Relaxed structures from a DFT study of C on N's site next to Li on Al's site in AlN (P63mc)

They can include metastable forms and reference structures, such as a clean host or a free molecule. Learned potentials proposed many of the starting structures, and made any amorphous part.

A periodic cell (Al149CLiN149, charge -1), relaxed in r2SCAN:
300
Lattice="15.5355 0 0 -7.7677 13.4541 0 0 0 14.9367" pbc="T T T"
Al 0 1.795 0.002
Al 3.105 1.797 0.007
Al 6.214 1.798 0.008
Al 9.319 1.795 0.002
Al 12.427 1.794 0.001
Al -1.553 4.485 0.002
Al 1.557 4.487 0.006
Al 4.66 4.475 0.044
Al 7.762 4.487 0.007
Al 10.873 4.485 0.002
Al -3.108 7.174 0.002
Al 0.002 7.173 0.008
Al 3.099 7.18 0.044
Al 6.221 7.181 0.044
Al 9.317 7.173 0.008
Al -4.663 9.865 0.003
Al -1.552 9.865 0.003
Al 1.557 9.865 0.008
Al 4.66 9.862 0.006
Al 7.763 9.866 0.007
Al -6.216 12.558 0.001
Al -3.108 12.559 0.003
Al 0.001 12.558 0.002
Al 3.107 12.556 0.002
Al 6.213 12.556 0.002
N -0.006 1.792 1.902
N 3.09 1.768 1.901
N 6.229 1.769 1.902
N 9.325 1.793 1.902
N 12.427 1.794 1.901
N 4.659 4.353 1.892
N -1.559 4.482 1.902
N 1.543 4.479 1.903
N 7.775 4.48 1.904
N 10.878 4.482 1.902
N -3.108 7.175 1.9
N -0.029 7.174 1.902
N 2.994 7.241 1.893
N 6.326 7.243 1.892
N 9.349 7.174 1.902
N -4.659 9.868 1.902
N -1.556 9.867 1.902
N 1.54 9.893 1.902
N 4.66 9.878 1.903
N 7.781 9.893 1.901
N -6.215 12.557 1.899
N -3.108 12.554 1.902
N 0 12.557 1.899
N 3.107 12.563 1.902
N 6.213 12.563 1.902
Li 4.661 6.277 2.169
Al 1.548 0.892 2.49
Al 4.66 0.901 2.484
Al 7.772 0.892 2.49
Al 10.875 0.899 2.491
Al 13.979 0.898 2.491
Al 0 3.588 2.49
Al 3.113 3.583 2.482
Al 6.204 3.584 2.483
Al 9.318 3.589 2.491
Al 12.427 3.586 2.491
Al -1.561 6.277 2.49
Al 1.555 6.287 2.482
Al 7.765 6.288 2.483
Al 10.88 6.277 2.49
Al -3.108 8.968 2.488
Al 0.004 8.967 2.484
Al 3.1 8.965 2.482
Al 6.221 8.967 2.482
Al 9.317 8.968 2.484
Al -4.662 11.661 2.488
Al -1.553 11.661 2.488
Al 1.551 11.667 2.49
Al 4.66 11.66 2.49
Al 7.769 11.668 2.49
N 1.541 0.885 4.392
N 4.66 0.887 4.391
N 7.777 0.886 4.393
N 10.876 0.9 4.392
N 13.978 0.899 4.392
N 3.074 3.538 4.39
N 6.239 3.543 4.391
N -0.008 3.584 4.393
N 9.325 3.585 4.393
N 12.427 3.586 4.392
N -1.568 6.275 4.393
N 1.505 6.276 4.391
N 7.815 6.279 4.392
N 10.888 6.276 4.393
N -3.107 8.969 4.391
N -0.007 8.973 4.391
N 3.084 9.016 4.391
N 6.239 9.023 4.39
N 9.328 8.974 4.391
N -4.661 11.66 4.391
N -1.554 11.66 4.391
N 1.549 11.675 4.392
N 4.66 11.67 4.393
N 7.772 11.677 4.392
C 4.667 6.27 4.606
Al 4.653 4.37 4.949
Al 3.016 7.232 4.949
Al 6.305 7.241 4.949
Al -0.003 1.793 4.978
Al 3.094 1.768 4.977
Al 6.224 1.77 4.976
Al 9.322 1.794 4.978
Al 12.427 1.795 4.98
Al -1.556 4.483 4.979
Al 1.552 4.483 4.971
Al 7.764 4.486 4.971
Al 10.875 4.484 4.979
Al -3.108 7.176 4.981
Al -0.024 7.177 4.976
Al 9.345 7.178 4.976
Al -4.658 9.868 4.977
Al -1.556 9.868 4.977
Al 1.539 9.887 4.976
Al 4.661 9.87 4.971
Al 7.783 9.89 4.976
Al -6.214 12.557 4.982
Al -3.107 12.553 4.977
Al -0.001 12.557 4.982
Al 3.106 12.561 4.978
Al 6.213 12.561 4.978
N -0.001 1.792 6.881
N 3.104 1.784 6.881
N 6.215 1.785 6.881
N 9.321 1.793 6.881
N 12.427 1.794 6.882
N -1.556 4.485 6.881
N 1.55 4.482 6.877
N 4.659 4.467 6.875
N 7.769 4.483 6.877
N 10.875 4.485 6.881
N -3.107 7.177 6.883
N -0.007 7.178 6.88
N 3.096 7.182 6.871
N 6.227 7.184 6.874
N 9.329 7.179 6.881
N -4.659 9.867 6.88
N -1.556 9.867 6.88
N 1.548 9.871 6.88
N 4.66 9.871 6.877
N 7.774 9.873 6.881
N -6.213 12.556 6.883
N -3.107 12.554 6.88
N -0.002 12.556 6.883
N 3.105 12.559 6.881
N 6.215 12.559 6.881
Al 4.662 6.277 7.436
Al 1.551 0.895 7.471
Al 4.66 0.893 7.469
Al 7.768 0.895 7.471
Al 10.874 0.898 7.469
Al 13.981 0.897 7.469
Al -0.002 3.587 7.466
Al 3.099 3.581 7.463
Al 6.22 3.582 7.462
Al 9.321 3.588 7.466
Al 12.427 3.588 7.469
Al -1.556 6.278 7.47
Al 1.546 6.274 7.461
Al 7.775 6.276 7.461
Al 10.876 6.279 7.47
Al -3.107 8.97 7.47
Al -0.002 8.97 7.468
Al 3.107 8.978 7.461
Al 6.215 8.979 7.463
Al 9.323 8.971 7.468
Al -4.66 11.659 7.47
Al -1.555 11.659 7.47
Al 1.552 11.662 7.47
Al 4.66 11.662 7.466
Al 7.768 11.663 7.471
N 4.66 6.278 9.345
N 1.552 0.896 9.37
N 4.66 0.895 9.368
N 7.768 0.896 9.37
N 10.874 0.897 9.369
N 13.981 0.897 9.369
N -0.001 3.587 9.366
N 3.106 3.587 9.364
N 6.214 3.587 9.363
N 9.321 3.587 9.366
N 12.428 3.588 9.369
N -1.554 6.278 9.37
N 1.553 6.279 9.362
N 7.768 6.279 9.363
N 10.875 6.278 9.37
N -3.107 8.97 9.37
N -0.001 8.97 9.368
N 3.106 8.969 9.362
N 6.214 8.97 9.363
N 9.322 8.97 9.368
N -4.661 11.66 9.37
N -1.554 11.66 9.37
N 1.553 11.661 9.37
N 4.66 11.661 9.366
N 7.767 11.661 9.37
Al -0.001 1.795 9.959
Al 3.107 1.794 9.958
Al 6.213 1.795 9.958
Al 9.32 1.795 9.959
Al 12.428 1.794 9.96
Al -1.554 4.484 9.959
Al 1.554 4.485 9.955
Al 4.66 4.489 9.953
Al 7.766 4.485 9.955
Al 10.873 4.484 9.959
Al -3.108 7.175 9.96
Al 0.001 7.175 9.957
Al 3.111 7.173 9.953
Al 6.209 7.173 9.953
Al 9.319 7.176 9.958
Al -4.662 9.866 9.961
Al -1.553 9.866 9.961
Al 1.554 9.865 9.957
Al 4.66 9.866 9.955
Al 7.767 9.865 9.958
Al -6.215 12.557 9.96
Al -3.108 12.557 9.961
Al 0 12.557 9.96
Al 3.107 12.557 9.959
Al 6.213 12.557 9.959
N -0.001 1.794 11.857
N 3.107 1.794 11.855
N 6.213 1.794 11.855
N 9.321 1.795 11.857
N 12.428 1.794 11.858
N -1.554 4.484 11.857
N 1.553 4.485 11.851
N 4.66 4.489 11.852
N 7.767 4.485 11.851
N 10.874 4.484 11.857
N -3.108 7.176 11.858
N 0 7.176 11.854
N 3.111 7.173 11.852
N 6.21 7.173 11.852
N 9.32 7.176 11.855
N -4.661 9.866 11.859
N -1.554 9.866 11.859
N 1.553 9.866 11.854
N 4.66 9.867 11.851
N 7.767 9.866 11.855
N -6.215 12.557 11.858
N -3.108 12.557 11.859
N -0.001 12.557 11.858
N 3.107 12.558 11.857
N 6.213 12.558 11.857
Al 1.554 0.898 12.449
Al 7.766 0.899 12.449
Al 10.873 0.897 12.449
Al 13.982 0.897 12.449
Al 0.002 3.589 12.45
Al 9.318 3.59 12.45
Al 12.428 3.589 12.449
Al -1.552 6.279 12.449
Al 10.872 6.279 12.449
Al 1.554 11.658 12.449
Al 4.66 11.657 12.45
Al 7.766 11.659 12.449
Al 4.66 0.9 12.451
Al 3.108 3.591 12.45
Al 6.211 3.591 12.45
Al 1.557 6.279 12.451
Al 4.66 6.278 12.475
Al 7.763 6.279 12.45
Al -3.108 8.969 12.45
Al 0.002 8.968 12.451
Al 3.109 8.966 12.451
Al 6.212 8.966 12.45
Al 9.318 8.968 12.451
Al -4.662 11.66 12.45
Al -1.554 11.66 12.45
N 1.551 0.896 14.345
N 4.66 0.897 14.348
N 7.769 0.896 14.345
N 10.874 0.898 14.347
N 13.981 0.898 14.347
N -0.002 3.587 14.347
N 3.101 3.585 14.339
N 6.219 3.585 14.34
N 9.322 3.587 14.347
N 12.427 3.588 14.347
N -1.556 6.278 14.345
N 1.548 6.275 14.34
N 7.772 6.275 14.34
N 10.876 6.278 14.345
N -3.108 8.97 14.348
N 0 8.969 14.348
N 3.107 8.975 14.34
N 6.213 8.976 14.339
N 9.32 8.969 14.348
N -4.661 11.66 14.348
N -1.554 11.66 14.348
N 1.553 11.662 14.345
N 4.66 11.663 14.347
N 7.767 11.662 14.345
N 4.66 6.278 14.374

A periodic cell (Al149CLiN149, charge -2, net moment 1 μB), relaxed in r2SCAN:
300
Lattice="15.5355 0 0 -7.7677 13.4541 0 0 0 14.9367" pbc="T T T"
Al 0.001 1.796 0.003
Al 3.106 1.805 0.008
Al 6.212 1.805 0.008
Al 9.318 1.796 0.003
Al 12.427 1.794 0.002
Al -1.552 4.486 0.003
Al 1.561 4.49 0.003
Al 4.659 4.486 0.043
Al 7.758 4.49 0.003
Al 10.871 4.486 0.003
Al -3.108 7.174 0.003
Al 0.008 7.171 0.008
Al 3.106 7.175 0.043
Al 6.212 7.175 0.043
Al 9.31 7.171 0.008
Al -4.665 9.865 0.005
Al -1.551 9.865 0.005
Al 1.561 9.861 0.008
Al 4.659 9.856 0.003
Al 7.757 9.861 0.008
Al -6.217 12.558 0.003
Al -3.108 12.561 0.005
Al 0 12.558 0.003
Al 3.106 12.554 0.003
Al 6.212 12.554 0.003
N -0.007 1.792 1.902
N 3.088 1.769 1.9
N 6.23 1.769 1.9
N 9.325 1.792 1.902
N 12.427 1.794 1.901
N 4.659 4.346 1.868
N -1.559 4.481 1.902
N 1.544 4.48 1.899
N 7.775 4.48 1.899
N 10.878 4.481 1.902
N -3.108 7.175 1.9
N -0.032 7.173 1.9
N 2.985 7.245 1.868
N 6.333 7.245 1.868
N 9.351 7.173 1.9
N -4.659 9.868 1.902
N -1.557 9.868 1.902
N 1.539 9.894 1.9
N 4.659 9.876 1.899
N 7.78 9.894 1.9
N -6.216 12.558 1.9
N -3.108 12.554 1.902
N -0.001 12.558 1.9
N 3.107 12.563 1.902
N 6.212 12.563 1.902
Li 4.659 6.279 2.376
Al 1.549 0.894 2.491
Al 4.659 0.906 2.484
Al 7.769 0.894 2.491
Al 10.874 0.898 2.492
Al 13.98 0.898 2.492
Al 0.005 3.592 2.491
Al 3.125 3.593 2.483
Al 6.193 3.593 2.483
Al 9.313 3.592 2.491
Al 12.427 3.587 2.492
Al -1.559 6.278 2.491
Al 1.566 6.293 2.483
Al 7.752 6.293 2.483
Al 10.877 6.278 2.491
Al -3.108 8.968 2.488
Al 0.006 8.965 2.484
Al 3.1 8.95 2.483
Al 6.218 8.95 2.483
Al 9.312 8.965 2.484
Al -4.664 11.661 2.488
Al -1.553 11.661 2.488
Al 1.551 11.664 2.491
Al 4.659 11.653 2.491
Al 7.767 11.664 2.491
N 1.542 0.885 4.393
N 4.659 0.886 4.391
N 7.776 0.885 4.393
N 10.876 0.898 4.393
N 13.978 0.898 4.393
N 3.08 3.541 4.391
N 6.238 3.541 4.391
N -0.006 3.585 4.394
N 9.325 3.585 4.394
N 12.427 3.585 4.393
N -1.57 6.276 4.393
N 1.499 6.28 4.391
N 7.82 6.28 4.391
N 10.889 6.276 4.393
N -3.108 8.97 4.391
N -0.011 8.975 4.391
N 3.078 9.015 4.391
N 6.241 9.015 4.391
N 9.33 8.975 4.391
N -4.662 11.66 4.391
N -1.555 11.66 4.391
N 1.547 11.675 4.393
N 4.659 11.666 4.394
N 7.772 11.675 4.393
C 4.659 6.279 4.573
Al -0.001 1.795 4.977
Al 3.098 1.778 4.975
Al 6.22 1.778 4.975
Al 9.319 1.795 4.977
Al 12.427 1.794 4.979
Al 4.659 4.428 4.953
Al -1.554 4.485 4.977
Al 1.564 4.491 4.967
Al 7.755 4.491 4.967
Al 10.872 4.485 4.977
Al -3.108 7.176 4.981
Al -0.019 7.177 4.975
Al 3.057 7.204 4.953
Al 6.262 7.204 4.953
Al 9.337 7.177 4.975
Al -4.66 9.868 4.977
Al -1.557 9.867 4.977
Al 1.542 9.881 4.975
Al 4.659 9.853 4.967
Al 7.776 9.881 4.975
Al -6.215 12.557 4.981
Al -3.108 12.555 4.977
Al -0.002 12.557 4.981
Al 3.106 12.556 4.977
Al 6.212 12.556 4.977
N -0.003 1.792 6.881
N 3.102 1.78 6.881
N 6.217 1.78 6.881
N 9.321 1.792 6.881
N 12.427 1.794 6.882
N 4.659 4.446 6.893
N -1.557 4.485 6.881
N 1.549 4.483 6.878
N 7.769 4.483 6.878
N 10.876 4.485 6.881
N -3.108 7.178 6.883
N -0.015 7.179 6.881
N 3.072 7.195 6.893
N 6.247 7.195 6.893
N 9.334 7.179 6.881
N -4.659 9.868 6.88
N -1.558 9.868 6.88
N 1.542 9.877 6.881
N 4.659 9.87 6.878
N 7.777 9.877 6.881
N -6.214 12.556 6.883
N -3.108 12.553 6.88
N -0.003 12.556 6.883
N 3.105 12.56 6.881
N 6.214 12.56 6.881
Al 4.659 6.279 7.38
Al 1.551 0.895 7.469
Al 4.659 0.896 7.466
Al 7.767 0.895 7.469
Al 10.873 0.897 7.468
Al 13.981 0.897 7.468
Al 0.001 3.589 7.462
Al 3.104 3.582 7.461
Al 6.214 3.582 7.461
Al 9.318 3.589 7.462
Al 12.427 3.588 7.468
Al -1.557 6.279 7.469
Al 1.546 6.281 7.461
Al 7.772 6.281 7.461
Al 10.876 6.279 7.469
Al -3.108 8.97 7.469
Al -0.003 8.97 7.466
Al 3.101 8.974 7.461
Al 6.217 8.974 7.461
Al 9.321 8.97 7.466
Al -4.661 11.66 7.469
Al -1.556 11.66 7.469
Al 1.551 11.662 7.469
Al 4.659 11.658 7.462
Al 7.768 11.662 7.469
N 4.659 6.279 9.323
N 1.55 0.895 9.37
N 4.659 0.894 9.367
N 7.768 0.895 9.369
N 10.874 0.898 9.369
N 13.98 0.898 9.369
N -0.005 3.586 9.364
N 3.1 3.583 9.364
N 6.219 3.583 9.364
N 9.324 3.586 9.364
N 12.427 3.587 9.369
N -1.557 6.278 9.37
N 1.545 6.276 9.364
N 7.774 6.276 9.364
N 10.876 6.278 9.37
N -3.108 8.97 9.371
N -0.004 8.971 9.367
N 3.104 8.977 9.364
N 6.214 8.977 9.364
N 9.322 8.971 9.367
N -4.662 11.66 9.371
N -1.555 11.66 9.371
N 1.552 11.663 9.369
N 4.659 11.665 9.364
N 7.767 11.663 9.37
Al 4.659 4.494 9.932
Al 3.113 7.171 9.932
Al 6.205 7.171 9.932
Al -0.001 1.795 9.958
Al 3.106 1.796 9.956
Al 6.213 1.796 9.956
Al 9.32 1.795 9.958
Al 12.427 1.794 9.959
Al -1.554 4.484 9.958
Al 1.552 4.485 9.951
Al 7.767 4.485 9.951
Al 10.872 4.484 9.958
Al -3.108 7.175 9.96
Al 0 7.175 9.956
Al 9.318 7.175 9.956
Al -4.663 9.866 9.96
Al -1.554 9.866 9.96
Al 1.553 9.866 9.956
Al 4.659 9.867 9.951
Al 7.765 9.866 9.956
Al -6.216 12.558 9.96
Al -3.108 12.559 9.96
Al -0.001 12.558 9.96
Al 3.107 12.557 9.958
Al 6.212 12.557 9.958
N 1.549 4.483 11.846
N 4.659 4.488 11.835
N 7.769 4.483 11.846
N 3.108 7.174 11.835
N 6.21 7.174 11.835
N 4.659 9.87 11.846
N -0.002 1.794 11.856
N 3.106 1.792 11.852
N 6.213 1.792 11.852
N 9.321 1.794 11.856
N 12.427 1.794 11.858
N -1.555 4.484 11.856
N 10.874 4.484 11.856
N -3.108 7.176 11.858
N -0.003 7.177 11.852
N 9.322 7.177 11.852
N -4.662 9.867 11.859
N -1.555 9.867 11.859
N 1.55 9.867 11.852
N 7.768 9.867 11.852
N -6.215 12.557 11.858
N -3.108 12.557 11.859
N -0.001 12.557 11.858
N 3.106 12.558 11.856
N 6.212 12.558 11.856
Al 1.554 0.9 12.45
Al 7.764 0.9 12.45
Al 10.872 0.897 12.45
Al 13.982 0.897 12.45
Al 0.003 3.59 12.45
Al 3.109 3.594 12.442
Al 6.209 3.594 12.442
Al 9.316 3.59 12.45
Al 12.427 3.589 12.45
Al -1.552 6.279 12.45
Al 1.559 6.279 12.442
Al 7.759 6.279 12.442
Al 10.87 6.279 12.45
Al 3.109 8.963 12.442
Al 6.21 8.963 12.442
Al 1.553 11.657 12.45
Al 4.659 11.655 12.45
Al 7.765 11.657 12.45
Al 4.659 0.901 12.451
Al 4.659 6.279 12.457
Al -3.108 8.969 12.451
Al 0.002 8.968 12.451
Al 9.316 8.968 12.451
Al -4.662 11.661 12.451
Al -1.554 11.661 12.451
N 1.551 0.896 14.345
N 4.659 0.898 14.347
N 7.768 0.896 14.345
N 10.874 0.897 14.348
N 13.98 0.897 14.348
N -0.003 3.587 14.346
N 3.099 3.586 14.328
N 6.22 3.586 14.328
N 9.322 3.587 14.346
N 12.427 3.588 14.348
N -1.556 6.278 14.345
N 1.547 6.274 14.328
N 4.659 6.279 14.344
N 7.772 6.274 14.328
N 10.875 6.278 14.345
N -3.108 8.97 14.348
N -0.001 8.969 14.347
N 3.107 8.977 14.328
N 6.211 8.977 14.328
N 9.319 8.969 14.347
N -4.662 11.66 14.348
N -1.555 11.66 14.348
N 1.552 11.662 14.345
N 4.659 11.663 14.346
N 7.766 11.662 14.345

A periodic cell (Al149CLiN149, charge -3), relaxed in r2SCAN:
300
Lattice="15.5355 0 0 -7.7677 13.4541 0 0 0 14.9367" pbc="T T T"
Al 0.002 1.797 0.003
Al 3.108 1.81 0.005
Al 6.211 1.81 0.005
Al 9.317 1.797 0.003
Al 12.427 1.794 0.003
Al -1.551 4.486 0.003
Al 4.659 4.495 0.038
Al 10.87 4.486 0.003
Al -3.108 7.173 0.003
Al 0.013 7.17 0.005
Al 3.114 7.171 0.038
Al 6.204 7.171 0.038
Al 9.306 7.17 0.005
Al -4.667 9.864 0.005
Al -1.55 9.864 0.005
Al 1.565 9.857 0.005
Al 7.754 9.857 0.005
Al -6.218 12.559 0.003
Al -3.108 12.563 0.005
Al 0.001 12.559 0.003
Al 3.107 12.553 0.003
Al 6.212 12.553 0.003
N -0.007 1.793 1.902
N 3.088 1.767 1.896
N 6.231 1.767 1.896
N 9.326 1.793 1.902
N 12.427 1.794 1.901
N 4.659 4.344 1.855
N -1.559 4.481 1.902
N 1.543 4.48 1.891
N 7.775 4.48 1.891
N 10.878 4.481 1.902
N -3.108 7.175 1.899
N -0.033 7.174 1.896
N 2.983 7.246 1.855
N 6.335 7.246 1.855
N 9.352 7.174 1.896
N -4.659 9.868 1.902
N -1.557 9.868 1.902
N 1.538 9.895 1.896
N 4.659 9.877 1.891
N 7.781 9.895 1.896
N -6.216 12.558 1.899
N -3.108 12.554 1.902
N -0.001 12.558 1.899
N 3.107 12.563 1.902
N 6.211 12.563 1.902
Al 1.551 0.896 2.491
Al 4.659 0.909 2.483
Al 7.768 0.896 2.491
Al 10.874 0.897 2.492
Al 13.98 0.897 2.492
Al 0.009 3.594 2.491
Al 3.13 3.598 2.48
Al 6.189 3.598 2.48
Al 9.309 3.594 2.491
Al 12.427 3.588 2.492
Al -1.557 6.278 2.491
Al 1.573 6.294 2.48
Al 7.745 6.294 2.48
Al 10.875 6.278 2.491
Al 3.103 8.944 2.48
Al 6.216 8.944 2.48
Al -3.108 8.967 2.488
Al 0.009 8.963 2.483
Al 9.309 8.963 2.483
Al 4.659 11.648 2.491
Al -4.664 11.662 2.489
Al -1.553 11.661 2.488
Al 1.552 11.662 2.491
Al 7.767 11.662 2.491
Li 4.659 6.279 2.565
N 1.542 0.884 4.392
N 4.659 0.885 4.39
N 7.777 0.884 4.392
N 10.876 0.898 4.393
N 13.978 0.898 4.393
N 3.077 3.537 4.381
N 6.242 3.537 4.381
N -0.005 3.586 4.393
N 9.324 3.586 4.393
N 12.427 3.585 4.393
N -1.572 6.276 4.392
N 1.493 6.279 4.381
N 7.825 6.279 4.381
N 10.89 6.277 4.392
N -3.108 8.97 4.391
N -0.012 8.975 4.39
N 3.076 9.02 4.381
N 6.243 9.02 4.381
N 9.33 8.975 4.39
N -4.661 11.66 4.392
N -1.555 11.66 4.391
N 1.546 11.676 4.392
N 4.659 11.665 4.393
N 7.773 11.676 4.392
C 4.659 6.279 4.739
Al 0.001 1.797 4.977
Al 3.098 1.783 4.976
Al 6.22 1.783 4.976
Al 9.317 1.797 4.977
Al 12.427 1.794 4.979
Al 4.659 4.441 4.955
Al -1.551 4.486 4.977
Al 1.573 4.497 4.966
Al 7.745 4.497 4.966
Al 10.87 4.486 4.977
Al -3.108 7.175 4.981
Al -0.015 7.175 4.976
Al 3.067 7.198 4.955
Al 6.251 7.198 4.955
Al 9.334 7.175 4.976
Al 4.659 9.842 4.966
Al -4.662 9.867 4.978
Al -1.555 9.867 4.978
Al 1.546 9.879 4.976
Al 7.773 9.879 4.976
Al -6.216 12.558 4.981
Al -3.108 12.557 4.978
Al -0.001 12.558 4.981
Al 3.107 12.554 4.977
Al 6.212 12.554 4.977
N -0.004 1.791 6.881
N 3.095 1.768 6.881
N 6.224 1.768 6.881
N 9.323 1.791 6.881
N 12.427 1.794 6.881
N 4.659 4.368 6.903
N -1.559 4.484 6.881
N 1.549 4.483 6.878
N 7.77 4.483 6.878
N 10.877 4.484 6.881
N -3.108 7.178 6.883
N -0.029 7.179 6.881
N 3.004 7.234 6.903
N 6.314 7.234 6.903
N 9.348 7.179 6.881
N -4.657 9.869 6.881
N -1.559 9.869 6.881
N 1.535 9.889 6.881
N 4.659 9.87 6.878
N 7.783 9.889 6.881
N -6.214 12.556 6.883
N -3.108 12.552 6.881
N -0.003 12.556 6.883
N 3.105 12.561 6.881
N 6.214 12.561 6.881
Al 4.659 6.279 6.975
Al 1.55 0.893 7.47
Al 4.659 0.898 7.464
Al 7.768 0.893 7.469
Al 10.873 0.897 7.468
Al 13.981 0.897 7.468
Al 0.004 3.591 7.461
Al 3.105 3.574 7.469
Al 6.214 3.574 7.469
Al 9.315 3.591 7.461
Al 12.427 3.588 7.468
Al -1.56 6.279 7.47
Al 1.54 6.285 7.469
Al 7.779 6.285 7.469
Al 10.878 6.279 7.469
Al -3.108 8.97 7.468
Al 0 8.969 7.464
Al 3.094 8.977 7.469
Al 6.224 8.978 7.469
Al 9.319 8.969 7.464
Al -4.662 11.66 7.468
Al -1.555 11.66 7.468
Al 1.55 11.664 7.469
Al 4.659 11.654 7.461
Al 7.769 11.664 7.469
N 4.659 6.279 9.295
N 1.548 0.893 9.371
N 4.659 0.893 9.367
N 7.77 0.893 9.371
N 10.875 0.898 9.369
N 13.979 0.898 9.369
N -0.008 3.584 9.364
N 3.09 3.575 9.369
N 6.228 3.575 9.369
N 9.327 3.584 9.364
N 12.427 3.586 9.369
N -1.56 6.277 9.371
N 1.533 6.272 9.369
N 7.785 6.272 9.369
N 10.879 6.277 9.371
N -3.108 8.97 9.371
N -0.005 8.972 9.367
N 3.102 8.989 9.369
N 6.216 8.989 9.369
N 9.324 8.972 9.367
N -4.661 11.66 9.371
N -1.555 11.66 9.371
N 1.551 11.666 9.371
N 4.659 11.669 9.364
N 7.768 11.666 9.371
Al 4.659 4.519 9.889
Al 3.136 7.158 9.889
Al 6.183 7.158 9.889
Al -0.001 1.796 9.957
Al 3.106 1.797 9.956
Al 6.212 1.797 9.956
Al 9.32 1.795 9.957
Al 12.427 1.794 9.958
Al -1.553 4.484 9.957
Al 1.553 4.485 9.95
Al 7.766 4.485 9.95
Al 10.872 4.484 9.957
Al -3.108 7.175 9.961
Al 0.001 7.175 9.956
Al 9.317 7.175 9.956
Al -4.664 9.866 9.959
Al -1.553 9.865 9.959
Al 1.554 9.865 9.956
Al 4.659 9.866 9.95
Al 7.764 9.865 9.956
Al -6.216 12.558 9.961
Al -3.108 12.559 9.959
Al -0.001 12.558 9.961
Al 3.107 12.556 9.957
Al 6.212 12.556 9.957
N 1.547 4.482 11.845
N 4.659 4.483 11.817
N 7.772 4.482 11.845
N 3.104 7.177 11.817
N 6.214 7.177 11.817
N 4.659 9.873 11.845
N -0.003 1.794 11.856
N 3.106 1.788 11.853
N 6.213 1.788 11.853
N 9.321 1.794 11.856
N 12.427 1.794 11.859
N -1.556 4.484 11.856
N 10.875 4.484 11.856
N -3.108 7.176 11.859
N -0.007 7.179 11.853
N 9.325 7.179 11.853
N -4.661 9.867 11.859
N -1.556 9.867 11.859
N 1.547 9.87 11.853
N 7.772 9.87 11.853
N -6.215 12.557 11.859
N -3.108 12.556 11.859
N -0.002 12.557 11.859
N 3.106 12.559 11.856
N 6.213 12.559 11.856
Al 1.555 0.9 12.449
Al 4.659 0.902 12.45
Al 7.764 0.9 12.449
Al 10.872 0.896 12.45
Al 13.982 0.896 12.45
Al 0.004 3.591 12.448
Al 3.115 3.597 12.431
Al 6.204 3.597 12.431
Al 9.314 3.591 12.448
Al 12.427 3.59 12.45
Al -1.551 6.28 12.449
Al 1.565 6.282 12.431
Al 4.659 6.279 12.425
Al 7.754 6.282 12.431
Al 10.869 6.28 12.449
Al 0.003 8.967 12.45
Al 3.109 8.957 12.431
Al 6.209 8.957 12.431
Al 9.316 8.967 12.45
Al 1.553 11.657 12.449
Al 4.659 11.654 12.448
Al 7.765 11.657 12.449
Al -3.108 8.969 12.451
Al -4.662 11.661 12.451
Al -1.555 11.661 12.451
N 1.55 0.896 14.344
N 4.659 0.897 14.345
N 7.768 0.896 14.344
N 10.874 0.897 14.348
N 13.98 0.897 14.348
N -0.005 3.586 14.344
N 3.099 3.586 14.318
N 6.22 3.586 14.318
N 9.323 3.586 14.344
N 12.427 3.587 14.348
N -1.556 6.278 14.344
N 1.547 6.274 14.318
N 4.659 6.279 14.319
N 7.771 6.274 14.318
N 10.875 6.278 14.344
N -3.108 8.97 14.348
N -0.001 8.97 14.345
N 3.108 8.977 14.318
N 6.211 8.977 14.318
N 9.32 8.97 14.345
N -4.662 11.66 14.349
N -1.555 11.66 14.348
N 1.552 11.662 14.344
N 4.659 11.664 14.344
N 7.766 11.662 14.344
Al 1.564 4.492 14.933
Al 7.754 4.492 14.933
Al 4.659 9.853 14.933
